Relaxed structures: P21/c ZrO2(110) on P63/mmc WS2(0001)

2 cells of ZrO2(110) on 9 of WS2(0001), with [001] along [1-100]; the film is strained by +5.0% and −3.8% in the plane and +0.4% along its normal. The learned potential PET-MAD placed the film on the substrate, for up to three pairs of terminations. DFT then relaxed up to 6 Å on each side of the interface, with the rest of the substrate held and the rest of the film rigid, and the same atoms of each slab alone.

The interface (80 O, 72 S, 36 W and 40 Zr atoms), relaxed in r2SCAN+rVV10:
228
Lattice="0 5.4861 0 -14.2533 -2.7431 0 0 0 56" pbc="T T F"
S -12.668 -1.83 7.525
S -11.085 0.913 7.525
S -7.917 0.913 7.525
S -4.75 0.913 7.525
S -1.583 0.913 7.525
S -9.501 3.656 7.525
S -6.334 3.656 7.525
S -3.166 3.656 7.525
S 0.001 3.656 7.525
W -11.086 -0.916 9.087
W -7.919 -0.916 9.087
W -12.67 1.827 9.087
W -9.503 1.827 9.087
W -6.335 1.827 9.087
W -3.168 1.827 9.087
W -0.001 1.827 9.087
W -4.752 4.57 9.087
W -1.584 4.57 9.087
S -12.669 -1.829 10.649
S -9.502 -1.829 10.649
S -11.086 0.914 10.649
S -7.918 0.914 10.649
S -4.751 0.914 10.649
S -1.584 0.914 10.649
S -6.335 3.657 10.649
S -3.167 3.657 10.649
S 0 3.657 10.649
S -11.086 -0.914 13.702
S -7.919 -0.914 13.702
S -4.751 -0.914 13.702
S -12.67 1.829 13.702
S -9.502 1.829 13.702
S -6.335 1.829 13.702
S -3.167 1.829 13.702
S 0 1.829 13.702
S -1.584 4.572 13.702
W -12.67 -1.829 15.264
W -9.502 -1.829 15.264
W -11.086 0.914 15.264
W -7.919 0.914 15.264
W -4.751 0.914 15.264
W -1.584 0.914 15.264
W -6.335 3.657 15.264
W -3.167 3.657 15.264
W 0 3.657 15.264
S -11.086 -0.914 16.826
S -7.919 -0.914 16.826
S -4.751 -0.914 16.826
S -12.67 1.829 16.826
S -9.502 1.829 16.826
S -6.335 1.829 16.826
S -3.167 1.829 16.826
S 0 1.829 16.826
S -1.584 4.572 16.826
S -12.67 -1.829 19.912
S -9.502 -1.829 19.912
S -11.086 0.914 19.912
S -7.919 0.914 19.912
S -4.751 0.914 19.912
S -1.584 0.914 19.912
S -6.335 3.657 19.912
S -3.167 3.657 19.912
S 0 3.657 19.912
W -11.086 -0.914 21.474
W -7.919 -0.914 21.474
W -4.751 -0.914 21.474
W -12.67 1.829 21.474
W -9.502 1.829 21.474
W -6.335 1.829 21.474
W -3.167 1.829 21.474
W 0 1.829 21.474
W -1.584 4.572 21.474
S -12.67 -1.829 23.035
S -9.502 -1.829 23.035
S -11.086 0.914 23.035
S -7.919 0.914 23.035
S -4.751 0.914 23.035
S -1.584 0.914 23.035
S -6.335 3.657 23.035
S -3.167 3.657 23.035
S 0 3.657 23.035
S -11.101 -0.919 26.099
S -7.926 -0.943 26.102
S -12.676 1.83 26.121
S -9.504 1.805 26.096
S -6.334 1.802 26.101
S -3.172 1.828 26.118
S -0.019 1.844 26.11
S -4.755 4.551 26.126
S -1.592 4.579 26.134
W -12.684 -1.812 27.667
W -11.079 0.903 27.671
W -7.922 0.887 27.664
W -4.753 0.901 27.677
W -1.592 0.929 27.689
W -9.521 3.634 27.656
W -6.35 3.624 27.673
W -3.174 3.646 27.693
W -0.005 3.663 27.687
S -7.95 -0.954 29.221
S -11.098 -0.926 29.234
S -12.65 1.845 29.231
S -9.49 1.808 29.229
S -6.34 1.787 29.22
S -0.007 1.85 29.238
S -3.182 1.827 29.253
S -4.771 4.545 29.251
S -1.587 4.584 29.256
O -13.984 -1.924 31.877
O -6.773 -0.347 31.878
O -14.007 0.961 31.89
O -6.863 2.541 31.91
O -9.789 -0.304 32.002
O -2.791 0.878 32.068
Zr -12.385 2.286 32.201
O -10.316 2.423 32.217
O -3.144 3.653 32.164
Zr -5.215 3.801 32.207
Zr -8.568 3.654 32.351
Zr -1.438 4.922 32.351
O -12.062 0.709 33.444
Zr -13.784 -0.501 33.461
Zr -6.625 0.98 33.463
O -4.951 2.183 33.468
Zr -10.01 0.717 33.7
Zr -2.906 2.039 33.679
O -12.399 -2.057 33.835
O -5.209 -0.59 33.841
O -8.385 2.121 33.938
O -1.262 3.448 33.949
O -8.297 -0.662 34.048
O -1.171 0.68 34.045
O -10.448 -0.573 35.414
O -3.327 0.797 35.426
O -10.508 2.158 35.469
O -3.383 3.532 35.474
O -13.456 -0.501 35.578
O -6.332 0.882 35.587
Zr -8.805 3.49 35.69
Zr -1.684 4.853 35.691
Zr -12.208 -2.147 35.902
Zr -5.075 -0.767 35.907
O -13.898 2.187 36.071
O -6.769 3.565 36.061
O -8.506 1.777 36.951
O -1.379 3.149 36.951
Zr -10.225 0.68 37.178
Zr -3.098 2.052 37.178
Zr -13.631 0.501 37.404
Zr -6.505 1.872 37.404
O -9.035 -1.028 37.483
O -1.909 0.344 37.483
O -11.968 -0.903 37.646
O -4.841 0.469 37.646
O -11.924 1.859 37.616
O -4.797 3.231 37.616
O -14.103 -0.834 39.063
O -6.977 0.537 39.063
O -14.145 1.89 39.093
O -7.018 3.262 39.093
O -9.91 0.66 39.226
O -2.784 2.032 39.226
Zr -12.438 -2.239 39.304
Zr -5.312 -0.868 39.304
Zr -8.719 -1.046 39.531
Zr -1.592 0.326 39.531
O -10.438 3.341 39.758
O -3.311 4.713 39.758
O -12.17 1.513 40.603
O -5.043 2.884 40.603
Zr -13.889 0.415 40.829
Zr -6.763 1.787 40.829
O -12.7 -1.293 41.135
O -5.573 0.079 41.135
Zr -10.169 1.608 41.056
Zr -3.043 2.979 41.056
O -8.506 0.204 41.298
O -1.379 1.576 41.298
O -8.462 2.966 41.267
O -1.335 4.338 41.267
O -10.641 0.273 42.714
O -3.515 1.644 42.714
O -10.683 2.997 42.745
O -3.556 4.369 42.745
O -13.575 0.395 42.877
O -6.448 1.767 42.877
Zr -8.976 -1.132 42.955
Zr -1.85 0.239 42.955
Zr -12.383 -1.31 43.183
Zr -5.256 0.061 43.183
O -14.102 -2.409 43.41
O -6.976 -1.038 43.41
O -8.712 2.666 44.281
O -1.585 4.037 44.281
Zr -10.4 1.506 44.446
Zr -3.274 2.877 44.446
Zr -13.801 1.373 44.663
Zr -6.674 2.744 44.663
O -9.153 -0.135 44.779
O -2.026 1.237 44.779
O -12.163 -0.06 44.94
O -5.037 1.311 44.94
O -12.101 2.69 44.891
O -4.974 4.062 44.891
O -7.197 1.432 46.313
O -0.07 2.804 46.313
O -14.224 -2.712 46.425
O -7.097 -1.34 46.425
O -10.227 1.386 46.52
O -3.1 2.757 46.52
Zr -12.589 -1.315 46.682
Zr -5.462 0.056 46.682
O -10.531 -1.378 46.897
Zr -8.833 -0.173 46.922
O -3.405 -0.007 46.897
Zr -1.707 1.199 46.922
Zr -14.057 1.253 47.998
Zr -6.93 2.625 47.998
Zr -10.236 2.511 48.131
Zr -3.11 3.882 48.131
O -12.305 2.506 48.194
O -5.178 3.878 48.194
O -12.762 -0.223 48.333
O -5.635 1.149 48.333
O -8.655 1.216 48.503
O -1.529 2.588 48.503
O -8.621 3.797 48.498
O -1.494 5.168 48.498

The strained slab of P21/c ZrO2(110) alone (80 O and 40 Zr atoms), relaxed in r2SCAN+rVV10:
120
Lattice="0 5.4861 0 -14.2533 -2.7431 0 0 0 30.24" pbc="T T F"
O -13.956 -1.864 6.805
O -6.829 -0.493 6.805
O -13.99 1.033 6.809
O -6.863 2.404 6.809
O -9.862 -0.434 6.985
O -2.736 0.937 6.985
O -10.303 2.326 7.106
O -3.177 3.697 7.107
Zr -12.368 2.328 7.17
Zr -5.242 3.699 7.17
Zr -8.553 3.589 7.3
Zr -1.426 4.96 7.3
Zr -13.779 -0.47 8.382
O -12.082 0.742 8.416
Zr -6.652 0.901 8.382
O -4.955 2.114 8.417
Zr -10.024 0.67 8.623
Zr -2.898 2.042 8.623
O -12.378 -2.026 8.779
O -5.252 -0.655 8.78
O -8.388 2.084 8.873
O -1.262 3.455 8.873
O -8.292 -0.692 8.99
O -1.165 0.679 8.99
O -10.454 -0.588 10.358
O -3.327 0.783 10.358
O -10.512 2.148 10.411
O -3.385 3.52 10.411
O -13.463 -0.51 10.52
O -6.337 0.861 10.52
Zr -8.813 3.471 10.635
Zr -1.686 4.842 10.635
Zr -12.212 -2.154 10.849
Zr -5.085 -0.783 10.85
O -13.902 2.176 11.008
O -6.775 3.548 11.008
O -8.51 1.764 11.891
O -1.383 3.135 11.891
Zr -10.229 0.667 12.117
Zr -3.102 2.038 12.117
Zr -13.636 0.487 12.344
Zr -6.509 1.859 12.344
O -9.04 -1.041 12.423
O -1.913 0.33 12.423
O -11.972 -0.916 12.586
O -4.846 0.455 12.586
O -11.928 1.846 12.555
O -4.802 3.217 12.555
O -14.108 -0.848 14.002
O -6.981 0.524 14.002
O -14.149 1.877 14.033
O -7.023 3.248 14.033
Zr -12.443 -2.253 14.243
Zr -5.316 -0.881 14.243
O -9.915 0.647 14.165
O -2.788 2.018 14.165
Zr -8.723 -1.059 14.471
Zr -1.596 0.312 14.471
O -10.442 3.328 14.698
O -3.315 4.699 14.698
O -12.175 1.499 15.542
O -5.048 2.871 15.542
Zr -13.893 0.402 15.769
Zr -6.767 1.774 15.769
Zr -10.174 1.594 15.996
Zr -3.047 2.966 15.996
O -12.704 -1.306 16.074
O -5.578 0.065 16.074
O -8.51 0.191 16.238
O -1.384 1.562 16.238
O -8.466 2.952 16.207
O -1.34 4.324 16.207
O -10.646 0.259 17.654
O -3.519 1.631 17.654
O -10.687 2.984 17.685
O -3.561 4.355 17.685
O -13.579 0.382 17.817
O -6.453 1.753 17.817
Zr -8.981 -1.146 17.895
Zr -1.854 0.226 17.895
Zr -12.388 -1.324 18.123
Zr -5.261 0.048 18.123
O -14.107 -2.423 18.35
O -6.98 -1.051 18.35
O -8.716 2.652 19.221
O -1.59 4.024 19.221
Zr -10.405 1.492 19.386
Zr -3.278 2.864 19.386
Zr -13.805 1.359 19.603
Zr -6.679 2.731 19.603
O -9.158 -0.148 19.718
O -2.031 1.223 19.718
O -12.105 2.677 19.831
O -4.978 4.048 19.831
O -12.168 -0.074 19.879
O -5.041 1.298 19.879
O -7.201 1.419 21.252
O -0.075 2.791 21.252
O -14.228 -2.725 21.364
O -7.101 -1.354 21.364
O -10.231 1.372 21.459
O -3.105 2.744 21.459
Zr -12.593 -1.329 21.621
Zr -5.467 0.043 21.621
O -10.536 -1.392 21.837
O -3.409 -0.02 21.837
Zr -8.838 -0.186 21.861
Zr -1.711 1.185 21.861
Zr -14.061 1.24 22.937
Zr -6.934 2.611 22.937
O -12.309 2.493 23.133
Zr -10.241 2.498 23.071
O -5.183 3.864 23.133
Zr -3.114 3.869 23.071
O -12.766 -0.236 23.273
O -5.64 1.135 23.273
O -8.66 1.203 23.442
O -1.533 2.574 23.442
O -8.625 3.783 23.437
O -1.498 5.155 23.437
